Relaxed structures: bilayer AlTe

The layers stand free in vacuum.

One layer alone (2 Al and 2 Te atoms), relaxed in r2SCAN+rVV10:
4
Lattice="4.0781 0 0 -2.0391 3.5318 0 0 0 29.16" pbc="T T F"
Te 0 2.355 16.39
Al 2.039 1.177 17.657
Al 2.039 1.177 20.221
Te 0 2.355 21.488
